Relaxed structures from a DFT study of these cases:
- H2 adsorbed on a full inhibitor layer of butylphosphonic acid (bound by BuPO3H2 → PC4H10O3* + ½ H2; 5.4 per nm²) on bare Cu(111)
- the reaction C4H10O3P* + H2 → BuPO3H2 + H* at a full inhibitor layer of butylphosphonic acid (bound by BuPO3H2 → PC4H10O3* + ½ H2; 5.4 per nm²) on bare Cu(111)

They can include metastable forms and reference structures, such as a clean host or a free molecule. Learned potentials proposed many of the starting structures, and made any amorphous part.

A slab (C32Cu108H80O24P8), relaxed in r2SCAN+rVV10 with the first 54 atoms held:
252
Lattice="13.0813 0 0 -6.5407 11.3288 0 0 0 30" pbc="T T F"
Cu 2.907 0 6
Cu 7.267 0 6
Cu 11.628 0 6
Cu 0.727 1.259 6
Cu 5.087 1.259 6
Cu 9.448 1.259 6
Cu -1.454 2.518 6
Cu 2.907 2.518 6
Cu 7.267 2.518 6
Cu 0.727 3.776 6
Cu 5.087 3.776 6
Cu 9.448 3.776 6
Cu -1.454 5.035 6
Cu 2.907 5.035 6
Cu 7.267 5.035 6
Cu -3.634 6.294 6
Cu 0.727 6.294 6
Cu 5.087 6.294 6
Cu -1.454 7.553 6
Cu 2.907 7.553 6
Cu 7.267 7.553 6
Cu -3.634 8.811 6
Cu 0.727 8.811 6
Cu 5.087 8.811 6
Cu -5.814 10.07 6
Cu -1.453 10.07 6
Cu 2.907 10.07 6
Cu 1.454 0 8.056
Cu 5.814 0 8.056
Cu 10.174 0 8.056
Cu -0.727 1.259 8.056
Cu 3.634 1.259 8.056
Cu 7.994 1.259 8.056
Cu 1.454 2.518 8.056
Cu 5.814 2.518 8.056
Cu 10.174 2.518 8.056
Cu -0.727 3.776 8.056
Cu 3.634 3.776 8.056
Cu 7.994 3.776 8.056
Cu -2.907 5.035 8.056
Cu 1.454 5.035 8.056
Cu 5.814 5.035 8.056
Cu -0.727 6.294 8.056
Cu 3.634 6.294 8.056
Cu 7.994 6.294 8.056
Cu -2.907 7.553 8.056
Cu 1.454 7.553 8.056
Cu 5.814 7.553 8.056
Cu -5.087 8.811 8.056
Cu -0.727 8.811 8.056
Cu 3.634 8.811 8.056
Cu -2.907 10.07 8.056
Cu 1.454 10.07 8.056
Cu 5.814 10.07 8.056
Cu 4.349 0.009 10.137
Cu 2.19 1.238 10.092
Cu 10.876 1.239 10.091
Cu 6.533 1.262 10.148
Cu -0.018 2.498 10.076
Cu 4.364 2.496 10.085
Cu 8.727 2.509 10.14
Cu 2.167 3.759 10.091
Cu 6.55 3.769 10.123
Cu -0.006 5 10.123
Cu 4.352 5.033 10.09
Cu 8.716 5.005 10.087
Cu -2.183 6.253 10.087
Cu 6.525 6.286 10.113
Cu -0.003 7.521 10.074
Cu 8.712 7.563 10.089
Cu -2.208 8.812 10.084
Cu 2.167 8.764 10.084
Cu 4.362 10.036 10.083
Cu -0.01 10.069 10.067
Cu 2.163 11.317 10.071
Cu 6.528 11.286 10.076
Cu 10.902 3.758 10.161
Cu 2.163 6.276 10.16
Cu 4.332 7.521 10.161
Cu 6.518 8.802 10.157
Cu -4.386 10.057 10.173
Cu 0.734 1.196 12.012
Cu -3.606 6.31 12.027
Cu -1.472 7.538 12.028
Cu 0.685 8.792 12.037
Cu 2.887 10.009 12.014
Cu 9.426 1.176 12.134
Cu 11.625 2.444 12.139
Cu 2.901 2.463 12.081
Cu 0.727 3.662 12.128
Cu 5.108 3.768 12.055
Cu 2.887 5.021 12.118
Cu 7.286 5.025 12.131
Cu 7.27 7.574 12.112
Cu -1.451 10.064 12.077
Cu 0.732 11.297 12.121
Cu 5.043 11.263 12.062
Cu 2.907 0.004 12.182
Cu 5.133 1.238 12.235
Cu 7.284 2.537 12.176
Cu 9.504 3.741 12.208
Cu -1.457 5.01 12.212
Cu 0.694 6.238 12.165
Cu 5.092 6.249 12.185
Cu -3.608 8.809 12.207
Cu 5.038 8.769 12.182
Cu 2.826 7.514 12.282
Cu 7.232 10.05 12.264
O 3.652 3.549 13.663
O 8.278 6.114 13.702
O 11.801 0.914 13.803
O -0.331 5.645 13.923
O 0.244 9.288 13.889
O 2.775 0.076 14.136
O 8.764 0.455 14.074
O 7.725 2.753 14.081
O 4.524 8.602 14.092
O 0.677 3.341 14.159
O 5.254 6.175 14.222
O -3.16 8.945 14.219
O 5.153 1.639 14.309
O 10.05 4.419 14.26
O 1.969 7.485 14.317
O 6.814 10.316 14.312
P 4.433 2.883 14.818
P 9.221 5.588 14.805
P 12.603 0.185 14.892
P 8.409 1.694 14.922
P 0.352 4.655 14.875
H 5.393 4.849 14.919
P 5.165 7.525 14.946
H -3.008 7.641 14.86
P 1.142 8.626 14.926
H 6.762 8.929 14.948
H 2.235 10.49 14.946
H 5.021 0.265 14.991
H 0.625 2.049 14.974
H 9.954 3.151 15.035
H 1.855 6.203 14.954
P -3.192 10.285 14.975
O -2.9 6.716 15.295
O 5.43 3.944 15.389
O 1.669 5.3 15.425
O 6.611 8.009 15.354
O -1.739 10.704 15.422
O 0.492 1.226 15.551
O 9.714 2.305 15.553
O 2.1 9.698 15.557
H 2.631 1.783 15.877
H -0.534 7.309 15.936
H 4.302 10.293 15.882
H 6.766 0.412 16.038
H -1.381 3.551 16.007
H 7.578 4.351 15.96
C 3.362 2.524 16.201
C 8.248 5.165 16.242
H 3.384 6.712 16.227
C -0.654 4.302 16.319
C 0.128 8.1 16.302
H -4.958 9.477 16.31
C 5.002 11.044 16.253
C 7.429 1.218 16.351
H 2.83 3.463 16.383
H 7.627 6.053 16.398
H 10.967 0.623 16.459
H -1.217 5.212 16.549
C 4.277 7.28 16.485
H -0.509 8.972 16.485
C -4.055 10.041 16.528
H 6.799 2.086 16.568
H 3.935 8.263 16.82
H -4.373 11.03 16.87
H 5.445 5.614 17.23
H -2.844 8.385 17.234
H 4.566 1.101 17.301
H 0.693 2.917 17.285
H 9.658 3.961 17.351
H 1.447 6.795 17.411
H 6.189 9.604 17.352
H 2.306 11.279 17.375
C 4.082 2.067 17.472
C 0.1 3.795 17.549
C 9.025 4.835 17.515
C 5.706 10.57 17.526
C 8.193 0.793 17.604
C 5.027 6.554 17.602
C 0.852 7.695 17.584
C -3.265 9.32 17.621
H 4.877 2.779 17.727
H 9.689 5.669 17.774
H 6.5 11.275 17.797
H 8.835 1.612 17.949
H 0.801 4.56 17.902
H 5.872 7.163 17.945
H 1.553 8.486 17.878
H -2.417 9.938 17.939
H 11.48 2.704 18.264
H 0.011 10.942 18.324
H 2.271 1.32 18.356
H 7.359 3.786 18.37
H 3.258 5.643 18.391
H -0.869 6.699 18.397
H 3.898 9.798 18.399
H 8.086 8.381 18.466
C 3.118 1.954 18.648
C 7.223 0.391 18.711
C -0.872 3.421 18.663
C 8.076 4.559 18.676
C -0.131 7.444 18.72
C 4.734 10.444 18.693
C 4.089 6.251 18.768
C -4.166 9.01 18.812
H 10.834 0.097 18.9
H 2.692 2.941 18.857
H 7.482 5.458 18.872
H -0.696 8.361 18.911
H 6.584 1.247 18.954
H -1.447 4.307 18.952
H 3.641 7.186 19.124
H -4.623 9.941 19.168
H 0.317 1.892 19.639
H 5.186 4.574 19.595
H -3.004 7.374 19.635
H 4.173 0.394 19.725
H 9.355 3.203 19.786
H 1.092 6.045 19.841
H 5.805 8.9 19.778
H 1.964 10.323 19.765
C 3.765 1.393 19.905
C -0.195 2.825 19.889
C 8.787 4.123 19.949
C 4.763 5.527 19.924
C 0.544 6.977 20.002
C -3.447 8.318 19.961
C 5.385 9.894 19.954
C 1.373 11.219 19.971
H 4.589 2.029 20.242
H 0.55 3.509 20.304
H 9.49 4.887 20.29
H 5.58 6.121 20.343
H 6.201 10.541 20.289
H 8.592 0.646 20.376
H 1.259 7.722 20.361
H -2.639 8.941 20.355
H 3.046 1.32 20.724
H -0.921 2.607 20.675
H 4.055 5.32 20.728
H 0.649 10.969 20.749
H 8.077 3.939 20.758
H -0.185 6.804 20.797
H -4.131 8.101 20.784
H 4.667 9.814 20.772

A slab (C32Cu108H82O24P8), relaxed in r2SCAN+rVV10 with the first 54 atoms held:
254
Lattice="13.0813 0 0 -6.5407 11.3288 0 0 0 30" pbc="T T F"
Cu 2.907 0 6
Cu 7.267 0 6
Cu 11.628 0 6
Cu 0.727 1.259 6
Cu 5.087 1.259 6
Cu 9.448 1.259 6
Cu -1.454 2.518 6
Cu 2.907 2.518 6
Cu 7.267 2.518 6
Cu 0.727 3.776 6
Cu 5.087 3.776 6
Cu 9.448 3.776 6
Cu -1.454 5.035 6
Cu 2.907 5.035 6
Cu 7.267 5.035 6
Cu -3.634 6.294 6
Cu 0.727 6.294 6
Cu 5.087 6.294 6
Cu -1.454 7.553 6
Cu 2.907 7.553 6
Cu 7.267 7.553 6
Cu -3.634 8.811 6
Cu 0.727 8.811 6
Cu 5.087 8.811 6
Cu -5.814 10.07 6
Cu -1.453 10.07 6
Cu 2.907 10.07 6
Cu 1.454 0 8.056
Cu 5.814 0 8.056
Cu 10.174 0 8.056
Cu -0.727 1.259 8.056
Cu 3.634 1.259 8.056
Cu 7.994 1.259 8.056
Cu 1.454 2.518 8.056
Cu 5.814 2.518 8.056
Cu 10.174 2.518 8.056
Cu -0.727 3.776 8.056
Cu 3.634 3.776 8.056
Cu 7.994 3.776 8.056
Cu -2.907 5.035 8.056
Cu 1.454 5.035 8.056
Cu 5.814 5.035 8.056
Cu -0.727 6.294 8.056
Cu 3.634 6.294 8.056
Cu 7.994 6.294 8.056
Cu -2.907 7.553 8.056
Cu 1.454 7.553 8.056
Cu 5.814 7.553 8.056
Cu -5.087 8.811 8.056
Cu -0.727 8.811 8.056
Cu 3.634 8.811 8.056
Cu -2.907 10.07 8.056
Cu 1.454 10.07 8.056
Cu 5.814 10.07 8.056
Cu 10.888 1.242 10.091
Cu 2.189 1.253 10.122
Cu -0.009 2.516 10.09
Cu 4.357 2.489 10.087
Cu 8.717 2.483 10.122
Cu 6.54 3.737 10.087
Cu 2.166 3.768 10.112
Cu 4.353 5.047 10.089
Cu 8.72 5.004 10.072
Cu -2.192 6.248 10.083
Cu 6.516 6.296 10.085
Cu 0.002 7.52 10.082
Cu 8.713 7.554 10.069
Cu -2.197 8.801 10.072
Cu 2.169 8.769 10.076
Cu 6.53 8.82 10.139
Cu 4.371 10.05 10.091
Cu -4.368 10.075 10.149
Cu -0.024 10.052 10.09
Cu -2.174 11.322 10.14
Cu 2.162 11.309 10.076
Cu 6.544 11.307 10.085
Cu 6.543 1.241 10.161
Cu 10.886 3.759 10.162
Cu -0.028 5.005 10.16
Cu 2.158 6.284 10.157
Cu 4.336 7.54 10.173
Cu 5.118 3.793 12.027
Cu 7.253 5.021 12.03
Cu 9.412 6.278 12.035
Cu -1.472 7.493 12.013
Cu 2.914 10.006 12.011
Cu 9.448 1.143 12.127
Cu 0.746 1.25 12.054
Cu 2.926 2.509 12.13
Cu 11.608 2.501 12.121
Cu 2.911 5.057 12.113
Cu 7.273 7.549 12.081
Cu 0.683 8.747 12.06
Cu -3.625 8.784 12.124
Cu -1.474 9.992 12.133
Cu 0.724 11.255 12.141
Cu 5.079 11.273 12.079
Cu 2.923 0.024 12.174
Cu 5.146 1.226 12.208
Cu 7.265 2.493 12.209
Cu 0.731 3.729 12.18
Cu 9.417 3.72 12.165
Cu 0.678 6.251 12.18
Cu 5.116 6.292 12.206
Cu 5.086 8.814 12.182
Cu -5.77 10.05 12.237
Cu -1.533 4.997 12.284
Cu 2.87 7.532 12.265
O 12.355 1.035 13.664
O 3.909 3.599 13.701
O 0.873 9.72 13.809
O 8.37 3.118 13.92
O 8.919 6.729 13.887
O 3.335 0.236 14.085
O 0.141 6.068 14.084
O 4.936 8.872 14.136
O -2.177 9.263 14.065
O 9.378 0.815 14.158
O 0.895 3.648 14.216
O 5.562 6.418 14.219
O 5.667 1.891 14.262
O -2.411 4.952 14.321
O 2.429 7.793 14.315
O -5.772 10.45 14.311
P 0.049 0.365 14.821
P 4.846 3.066 14.805
P 9.049 2.128 14.874
H 1.02 2.325 14.92
P 0.788 4.996 14.941
H 5.71 5.113 14.86
P -3.249 6.089 14.924
H 2.374 6.414 14.949
H -2.168 7.967 14.928
P 1.676 8.991 14.895
P -2.524 10.501 14.921
H 5.569 0.62 15.035
H 10.551 3.676 14.957
P 5.517 7.757 14.976
H 7.178 9.078 14.994
H 2.784 10.852 14.976
O 5.812 4.189 15.297
O 1.043 1.425 15.4
O 10.362 2.773 15.43
O 2.227 5.493 15.358
O 6.965 8.187 15.427
O -2.296 7.175 15.541
O -1.214 11.102 15.549
O 2.647 10.031 15.555
H -0.083 7.767 15.884
H 4.79 10.584 15.874
H 7.318 1.015 16.006
H 3.195 1.838 15.96
H 8.17 4.771 15.952
H -4.169 9.221 16.034
C 12.057 0 16.2
C 3.87 2.648 16.241
H -0.981 4.142 16.211
C 8.04 1.772 16.315
C 8.831 5.567 16.309
H 3.752 6.932 16.3
C 0.616 8.518 16.256
C -3.5 10.022 16.35
H 11.52 0.936 16.382
H 3.255 3.54 16.399
H 7.473 2.679 16.543
C -0.107 4.736 16.475
H 8.19 6.437 16.49
C 4.649 7.504 16.524
H 0.04 9.424 16.464
H -4.126 10.891 16.574
H -0.479 5.712 16.799
H 4.32 8.49 16.866
H 1.093 3.104 17.242
H 5.87 5.858 17.234
H 9.391 0.395 17.289
H 5.273 1.434 17.349
H 1.821 7.086 17.347
H 6.726 9.911 17.301
H 10.165 4.279 17.418
H -2.081 8.745 17.36
C 8.798 1.274 17.548
C 4.647 2.313 17.514
C 1.322 8.042 17.528
C 6.236 10.875 17.472
C 0.652 4.038 17.603
C 9.562 5.173 17.59
C 5.439 6.788 17.621
C -2.738 9.584 17.599
H 0.486 0.261 17.73
H 5.318 3.142 17.77
H 2.103 8.757 17.811
H 9.499 2.042 17.894
H 1.481 4.669 17.945
H -2.826 5.972 17.88
H 6.278 7.414 17.945
H -2.1 10.4 17.956
H 7.102 0.185 18.28
H -4.379 8.39 18.294
H 2.977 1.275 18.375
H -1.102 3.096 18.389
H 7.849 4.167 18.406
H -0.477 7.229 18.38
H 4.428 10.116 18.352
H 3.714 5.826 18.451
C 5.27 10.755 18.646
C 7.831 0.908 18.668
C 3.699 2.045 18.677
C 8.583 4.916 18.729
C 0.346 7.886 18.689
C -3.711 9.163 18.695
C -0.286 3.725 18.765
C 4.533 6.466 18.805
H 11.378 0.411 18.854
H 3.11 2.947 18.873
H 8.013 5.83 18.922
H -0.115 8.856 18.906
H -4.353 10.014 18.949
H 7.254 1.795 18.95
H -0.756 4.654 19.111
H 4.062 7.391 19.158
H 0.835 2.076 19.616
H 5.71 4.844 19.634
H -2.427 7.757 19.735
H 6.333 9.202 19.727
H 2.484 10.719 19.657
H 4.972 0.685 19.79
H 9.817 3.523 19.845
H 1.46 6.358 19.754
C 8.516 0.328 19.897
C 0.396 3.026 19.932
C 0.999 7.331 19.946
C 5.919 10.199 19.905
C 4.41 1.608 19.95
C 9.263 4.451 20.009
C 5.252 5.782 19.958
C -3.024 8.646 19.951
H 6.738 10.84 20.242
H 9.265 1.017 20.296
H 5.117 2.37 20.288
H 1.201 3.639 20.347
H 1.783 8 20.31
H 9.974 5.199 20.369
H 6.048 6.415 20.359
H -2.351 9.399 20.37
H 7.796 0.122 20.691
H -0.312 2.816 20.737
H 0.27 7.201 20.749
H -3.75 8.382 20.723
H 5.199 10.122 20.722
H 3.699 1.432 20.761
H 8.537 4.271 20.804
H 4.565 5.554 20.776
H -0.094 9.459 22.109
H -0.477 10.04 22.368

A slab (C32Cu108H82O24P8), relaxed in r2SCAN+rVV10 with the first 54 atoms held:
254
Lattice="13.0813 0 0 -6.5407 11.3288 0 0 0 30" pbc="T T F"
Cu 2.907 0 6
Cu 7.267 0 6
Cu 11.628 0 6
Cu 0.727 1.259 6
Cu 5.087 1.259 6
Cu 9.448 1.259 6
Cu -1.454 2.518 6
Cu 2.907 2.518 6
Cu 7.267 2.518 6
Cu 0.727 3.776 6
Cu 5.087 3.776 6
Cu 9.448 3.776 6
Cu -1.454 5.035 6
Cu 2.907 5.035 6
Cu 7.267 5.035 6
Cu -3.634 6.294 6
Cu 0.727 6.294 6
Cu 5.087 6.294 6
Cu -1.454 7.553 6
Cu 2.907 7.553 6
Cu 7.267 7.553 6
Cu -3.634 8.811 6
Cu 0.727 8.811 6
Cu 5.087 8.811 6
Cu -5.814 10.07 6
Cu -1.453 10.07 6
Cu 2.907 10.07 6
Cu 1.454 0 8.056
Cu 5.814 0 8.056
Cu 10.174 0 8.056
Cu -0.727 1.259 8.056
Cu 3.634 1.259 8.056
Cu 7.994 1.259 8.056
Cu 1.454 2.518 8.056
Cu 5.814 2.518 8.056
Cu 10.174 2.518 8.056
Cu -0.727 3.776 8.056
Cu 3.634 3.776 8.056
Cu 7.994 3.776 8.056
Cu -2.907 5.035 8.056
Cu 1.454 5.035 8.056
Cu 5.814 5.035 8.056
Cu -0.727 6.294 8.056
Cu 3.634 6.294 8.056
Cu 7.994 6.294 8.056
Cu -2.907 7.553 8.056
Cu 1.454 7.553 8.056
Cu 5.814 7.553 8.056
Cu -5.087 8.811 8.056
Cu -0.727 8.811 8.056
Cu 3.634 8.811 8.056
Cu -2.907 10.07 8.056
Cu 1.454 10.07 8.056
Cu 5.814 10.07 8.056
Cu 4.343 0.019 10.115
Cu 2.182 1.249 10.095
Cu 10.879 1.238 10.095
Cu 6.535 1.258 10.147
Cu -0.019 2.5 10.081
Cu 4.365 2.5 10.084
Cu 8.73 2.5 10.137
Cu 2.169 3.763 10.09
Cu 6.557 3.765 10.126
Cu -0.01 4.999 10.122
Cu 4.358 5.037 10.09
Cu 8.719 5.004 10.088
Cu -2.179 6.261 10.11
Cu 2.164 6.279 10.148
Cu 6.528 6.28 10.116
Cu -0.011 7.522 10.087
Cu 8.715 7.559 10.096
Cu -2.212 8.803 10.088
Cu 2.174 8.765 10.073
Cu 4.367 10.037 10.087
Cu -0.012 10.063 10.053
Cu 2.164 11.315 10.074
Cu 6.532 11.29 10.08
Cu 10.9 3.758 10.161
Cu 4.338 7.523 10.166
Cu 6.522 8.803 10.155
Cu -4.385 10.064 10.164
Cu 0.728 1.202 12.027
Cu -3.622 6.296 12.044
Cu 0.696 8.798 12.021
Cu 2.898 10.007 12.011
Cu -1.468 10.086 12.035
Cu 9.432 1.158 12.146
Cu 2.911 2.476 12.084
Cu 11.622 2.453 12.144
Cu 0.738 3.661 12.132
Cu 5.121 3.772 12.051
Cu 2.9 5.024 12.106
Cu 7.288 5.014 12.142
Cu 0.708 6.224 12.145
Cu -1.484 7.556 12.074
Cu 7.264 7.567 12.109
Cu 0.725 11.282 12.114
Cu 5.049 11.263 12.073
Cu 2.908 0.023 12.164
Cu 5.141 1.24 12.224
Cu 7.291 2.512 12.183
Cu 9.496 3.728 12.199
Cu -1.459 4.99 12.224
Cu 5.096 6.253 12.199
Cu -3.646 8.829 12.203
Cu 5.044 8.773 12.191
Cu 2.835 7.512 12.264
Cu 7.229 10.053 12.263
O 3.727 3.538 13.656
O 8.267 6.062 13.727
H -1.31 8.113 13.738
O 11.931 0.955 13.787
H -1.379 7.344 13.849
O -0.225 5.618 13.923
O 0.53 9.507 13.866
O 2.785 0.211 14.122
O 9.009 0.499 14.132
O 7.887 2.758 14.05
O 4.627 8.65 14.119
O 0.823 3.346 14.181
O 5.291 6.206 14.241
O -3.463 9.015 14.246
O 5.239 1.63 14.31
O 2.066 7.545 14.299
O 6.892 10.341 14.331
O 10.155 4.521 14.36
P 4.53 2.884 14.803
H 5.067 0.182 14.893
P 12.692 0.219 14.902
P 8.573 1.732 14.937
P 0.482 4.659 14.887
H 5.471 4.866 14.898
P 9.209 5.611 14.863
H 1.952 6.246 14.945
H -3.252 7.73 14.941
P 1.324 8.736 14.916
P -3.267 10.368 14.943
H 0.739 2.065 14.994
P 5.246 7.558 14.965
H 6.879 8.919 14.972
H 2.469 10.542 15.003
H 10.051 3.262 15.102
O -1.729 10.598 15.236
O 5.552 3.944 15.33
O 1.787 5.344 15.418
O -3.029 6.828 15.373
O 6.707 8.007 15.373
O 0.569 1.258 15.584
O 9.822 2.401 15.613
O 2.318 9.737 15.6
H 2.699 1.874 15.906
H -0.41 7.434 15.882
H 4.387 10.335 15.888
H 6.891 0.432 15.975
H -1.246 3.567 16.036
H 7.645 4.269 16.026
C 3.474 2.577 16.211
C 7.539 1.239 16.324
C -0.521 4.325 16.335
C 8.259 5.127 16.295
H 3.436 6.825 16.251
C 0.249 8.224 16.257
C 5.078 11.091 16.256
H 2.993 3.541 16.402
H 7.581 5.971 16.45
H -0.389 9.096 16.433
H -4.976 9.76 16.432
H 11.044 0.671 16.457
H 6.893 2.098 16.525
H -1.088 5.238 16.548
C 4.363 7.334 16.511
C -4.012 10.245 16.57
H 4.082 8.329 16.868
H -4.221 11.259 16.919
H 5.442 5.592 17.22
H -2.844 8.523 17.198
H 4.63 1.097 17.29
H 0.819 2.955 17.327
H 9.756 4.034 17.405
H 1.516 6.883 17.383
H 6.233 9.638 17.369
H 2.401 11.314 17.385
C 4.198 2.088 17.467
C 5.77 10.616 17.536
C 8.267 0.815 17.599
C 0.233 3.843 17.575
C 9.068 4.867 17.565
C 5.077 6.548 17.61
C 0.939 7.795 17.551
C -3.203 9.471 17.613
H 5.036 2.757 17.698
H 9.678 5.745 17.807
H -6.505 11.305 17.809
H 0.94 4.61 17.909
H 1.651 8.568 17.865
H -2.314 10.046 17.895
H 8.885 1.642 17.967
H 5.955 7.104 17.959
H -1.475 2.782 18.317
H -0.821 6.83 18.318
H 0.083 10.934 18.265
H 2.376 1.441 18.405
H 7.478 3.726 18.45
H 3.273 5.704 18.394
H 3.943 9.882 18.402
H -4.925 8.588 18.531
C 7.275 0.389 18.675
C 3.259 2.035 18.667
C -0.738 3.499 18.7
C 8.151 4.543 18.739
C -0.073 7.556 18.664
C 4.793 10.507 18.701
C 4.129 6.274 18.775
H -0.623 8.485 18.849
C -4.06 9.187 18.843
H 10.914 0.169 18.913
H 6.618 1.233 18.909
H 2.886 3.044 18.872
H 7.507 5.406 18.937
H -1.303 4.397 18.974
H 3.72 7.224 19.141
H -4.47 10.132 19.222
H 5.175 4.554 19.58
H -2.918 7.511 19.609
H 4.266 0.442 19.743
H 0.441 1.976 19.696
H 9.519 3.271 19.841
H 1.093 6.123 19.801
H 5.826 8.931 19.776
H 2.008 10.331 19.753
C 3.905 1.459 19.919
C -0.059 2.919 19.932
C 4.776 5.513 19.922
C 1.398 11.217 19.949
C 8.904 4.16 20.005
C 0.563 7.067 19.956
C -3.318 8.466 19.958
C 5.432 9.935 19.958
H 4.76 2.062 20.236
H 0.697 3.603 20.328
H 9.572 4.966 20.325
H 1.287 7.792 20.335
H -2.477 9.061 20.324
H 6.264 10.559 20.295
H 8.595 0.651 20.377
H 5.605 6.078 20.356
H 3.197 1.425 20.75
H -0.78 2.725 20.728
H 4.058 5.311 20.72
H -0.187 6.905 20.734
H 0.657 10.951 20.706
H 8.22 3.948 20.829
H -3.976 8.263 20.806
H 4.713 9.868 20.777
